Relaxed structures: F-43m BP(110) on Cc Cu2SiSe3(010)

6 cells of BP(110) on 2 of Cu2SiSe3(010), with [1-1-1] along [101]; the film is strained by −0.8% and −2.6% in the plane and +0.7% along its normal. The learned potential PET-MAD placed the film on the substrate, for up to three pairs of terminations. DFT then relaxed up to 6 Å on each side of the interface, with the rest of the substrate held and the rest of the film rigid, and the same atoms of each slab alone.

The strained slab of F-43m BP(110) alone (84 B and 84 P atoms), relaxed in r2SCAN+rVV10:
168
Lattice="-4.5452 6.3166 0 -8.761 -6.3166 0 0 0 34.56" pbc="T T F"
P -8.356 -5.859 6.622
P -8.41 -2.7 6.621
P -3.975 -2.7 6.622
P -8.465 0.457 6.622
P -4.03 0.458 6.622
P -4.084 3.616 6.621
B -9.328 -4.288 7.119
B -9.382 -1.131 7.12
B -4.947 -1.13 7.12
B -9.437 2.028 7.119
B -5.002 2.029 7.119
B -5.057 5.186 7.12
P -6.272 -4.3 8.412
B -7.402 -2.733 8.396
P -10.763 -1.142 8.412
P -6.327 -1.142 8.412
P -1.893 -1.141 8.412
B -11.892 0.426 8.396
B -7.457 0.426 8.397
B -3.022 0.426 8.396
P -6.382 2.016 8.412
P -1.947 2.016 8.412
B -7.512 3.584 8.396
B -3.076 3.584 8.396
P -8.449 -5.881 10.016
B -9.593 -4.31 10.04
P -8.504 -2.723 10.015
P -4.068 -2.723 10.015
B -9.648 -1.152 10.04
B -5.212 -1.152 10.04
P -8.559 0.435 10.016
P -4.124 0.436 10.015
B -9.702 2.006 10.04
B -5.268 2.007 10.04
P -4.178 3.594 10.015
B -5.322 5.165 10.04
P -6.263 -4.304 11.64
B -7.408 -2.733 11.636
P -10.754 -1.146 11.641
P -6.319 -1.146 11.641
P -1.883 -1.145 11.641
B -11.898 0.426 11.636
B -7.462 0.425 11.636
B -3.027 0.426 11.636
P -6.374 2.013 11.641
P -1.938 2.012 11.641
B -7.517 3.584 11.636
B -3.082 3.584 11.636
P -8.451 -5.883 13.248
B -9.597 -4.312 13.248
P -8.506 -2.725 13.248
P -4.071 -2.725 13.248
B -9.652 -1.154 13.248
B -5.217 -1.154 13.248
P -8.561 0.434 13.248
P -4.126 0.434 13.248
B -9.707 2.005 13.248
B -5.272 2.005 13.248
P -4.181 3.592 13.248
B -5.327 5.163 13.248
P -6.261 -4.304 14.86
B -7.407 -2.733 14.86
P -10.751 -1.146 14.86
P -6.316 -1.146 14.86
P -1.881 -1.146 14.86
B -11.897 0.425 14.86
B -7.462 0.425 14.86
B -3.027 0.425 14.86
P -6.371 2.013 14.86
P -1.935 2.013 14.86
B -7.517 3.584 14.86
B -3.082 3.584 14.86
P -8.451 -5.883 16.472
B -9.597 -4.312 16.472
P -8.506 -2.725 16.472
P -4.071 -2.725 16.472
B -9.652 -1.154 16.472
B -5.217 -1.154 16.472
P -8.561 0.434 16.472
P -4.126 0.434 16.472
B -9.707 2.005 16.472
B -5.272 2.005 16.472
P -4.181 3.592 16.472
B -5.327 5.163 16.472
P -6.261 -4.304 18.083
B -7.407 -2.733 18.084
P -10.751 -1.146 18.083
P -6.316 -1.146 18.083
P -1.881 -1.146 18.083
B -11.897 0.425 18.084
B -7.462 0.425 18.084
B -3.027 0.425 18.084
P -6.371 2.013 18.083
P -1.935 2.013 18.083
B -7.517 3.584 18.084
B -3.082 3.584 18.084
P -8.451 -5.883 19.695
B -9.597 -4.312 19.695
P -8.506 -2.725 19.695
P -4.071 -2.725 19.695
B -9.652 -1.154 19.695
B -5.217 -1.154 19.695
P -8.561 0.434 19.695
P -4.126 0.434 19.695
B -9.707 2.005 19.695
B -5.272 2.005 19.695
P -4.181 3.592 19.695
B -5.327 5.163 19.695
P -6.261 -4.304 21.307
B -7.407 -2.733 21.307
P -10.751 -1.146 21.307
P -6.316 -1.146 21.307
P -1.881 -1.146 21.307
B -11.897 0.425 21.307
B -7.462 0.425 21.307
B -3.027 0.425 21.307
P -6.371 2.013 21.307
P -1.935 2.013 21.307
B -7.517 3.584 21.307
B -3.082 3.584 21.307
P -8.451 -5.883 22.919
B -9.597 -4.312 22.919
P -8.506 -2.725 22.919
P -4.071 -2.725 22.919
B -9.652 -1.154 22.919
B -5.217 -1.154 22.919
P -8.561 0.434 22.919
P -4.126 0.434 22.919
B -9.707 2.005 22.919
B -5.272 2.005 22.919
P -4.181 3.592 22.919
B -5.327 5.163 22.919
P -6.259 -4.302 24.536
B -7.407 -2.733 24.518
P -10.749 -1.144 24.536
P -6.314 -1.144 24.536
P -1.879 -1.144 24.536
B -11.897 0.426 24.518
B -7.462 0.426 24.518
B -3.026 0.426 24.518
P -6.369 2.014 24.536
P -1.933 2.014 24.536
B -7.517 3.584 24.518
B -3.081 3.584 24.518
P -8.471 -5.881 26.137
P -8.526 -2.723 26.137
P -4.09 -2.723 26.137
P -8.581 0.435 26.137
P -4.145 0.435 26.137
P -4.2 3.594 26.137
B -9.599 -4.314 26.169
B -9.654 -1.155 26.169
B -5.219 -1.155 26.169
B -9.709 2.003 26.169
B -5.274 2.003 26.169
B -5.329 5.162 26.169
B -7.156 -2.715 27.433
B -11.647 0.443 27.433
B -7.211 0.443 27.433
B -2.776 0.443 27.433
B -7.266 3.601 27.433
B -2.831 3.601 27.433
P -6.189 -4.284 27.924
P -10.679 -1.125 27.924
P -6.244 -1.125 27.924
P -1.808 -1.125 27.924
P -6.299 2.033 27.924
P -1.863 2.033 27.924
